Relaxed point defects in KScZr2N4 (R-3m)

Each is one defect in a periodic cell, named by the atoms that it adds and removes. Nearby atoms may have rearranged, and its site needn't be the most stable one. Unless it was free, the lattice is the bulk crystal's, which may come from another functional.

One N vacancy (K12N47Sc12Zr24), relaxed in PBEsol:
95
Lattice="9.7452 -5.6264 0 -19.4905 0 0 -1.6242 -0.9377 -11.5582" pbc="T T T"
K -6.503 -3.754 -11.556
N -11.4 -4.701 -9.455
N -8.129 -4.693 -9.462
N -4.877 -4.656 -9.455
N -1.619 -4.656 -9.453
N 1.633 -4.694 -9.463
N 4.903 -4.701 -9.453
N -16.242 -1.875 -9.479
N -12.994 -1.865 -9.463
N -9.745 -1.875 -9.479
N -6.471 -1.896 -9.455
N -0.026 -1.896 -9.455
Zr -9.758 -5.634 -8.458
Zr -6.513 -5.64 -8.476
Zr -3.248 -5.611 -8.457
Zr 0.016 -5.64 -8.475
Zr 3.262 -5.634 -8.457
Zr -14.621 -2.792 -8.475
Zr -11.365 -2.792 -8.476
Zr -8.141 -2.82 -8.476
Zr 1.645 -2.82 -8.476
Zr 6.498 -5.519 -8.378
Zr -4.966 -2.867 -8.378
Zr -1.53 -2.866 -8.378
N -9.732 -3.748 -7.059
N 3.235 -3.748 -7.059
N -14.613 -0.951 -7.058
N -11.373 -0.951 -7.059
N -17.857 -0.928 -7.059
N -8.13 -0.927 -7.058
N -12.994 -3.782 -7.049
N -3.249 -3.763 -7.043
N -6.47 -3.735 -7.048
N -0.027 -3.735 -7.049
N -4.883 -0.932 -7.043
N -1.613 -0.931 -7.044
Sc -11.359 -4.693 -5.761
Sc -8.117 -4.687 -5.774
Sc -4.863 -4.695 -5.76
Sc -1.633 -4.695 -5.76
Sc 1.622 -4.687 -5.774
Sc 4.863 -4.694 -5.76
Sc -16.241 -1.876 -5.779
Sc -12.993 -1.879 -5.774
Sc -9.745 -1.875 -5.779
Sc -6.498 -1.864 -5.76
Sc -3.248 -1.875 -5.795
Sc 0.001 -1.864 -5.761
N -9.741 -5.624 -4.515
N -6.5 -5.628 -4.518
N -3.248 -5.632 -4.513
N 0.002 -5.627 -4.518
N 3.244 -5.624 -4.513
N 6.498 -5.627 -4.516
N -14.617 -2.811 -4.518
N -11.369 -2.81 -4.518
N -8.124 -2.815 -4.518
N -4.873 -2.813 -4.515
N -1.624 -2.812 -4.516
N 1.627 -2.814 -4.518
Zr -6.497 -3.751 -3.09
Zr 0.002 -3.751 -3.092
Zr 3.248 -3.751 -3.091
Zr -12.993 -3.749 -3.092
Zr -9.744 -3.748 -3.093
Zr -3.25 -3.749 -3.092
Zr -17.863 -0.938 -3.093
Zr -14.617 -0.939 -3.091
Zr -11.369 -0.939 -3.091
Zr -8.122 -0.936 -3.091
Zr -4.872 -0.94 -3.092
Zr -1.625 -0.938 -3.094
N -11.368 -4.69 -2.097
N -8.12 -4.688 -2.097
N -4.872 -4.689 -2.101
N -1.624 -4.687 -2.101
N 1.622 -4.687 -2.098
N 4.874 -4.69 -2.101
N -16.242 -1.876 -2.099
N -12.993 -1.878 -2.098
N -9.745 -1.875 -2.099
N -6.497 -1.875 -2.101
N -3.247 -1.875 -2.096
N -0.001 -1.874 -2.097
K -9.721 -5.613 -0.046
K -3.249 -5.626 -0.011
K 0.001 -5.626 -0.011
K 6.474 -5.613 -0.043
K -14.617 -2.813 -0.011
K -11.369 -2.807 0.001
K -8.122 -2.812 -0.011
K -1.624 -2.84 -0.043
K 1.63 -2.816 0.001
K -16.242 -0.001 -0.011
K -6.497 0 -0.011
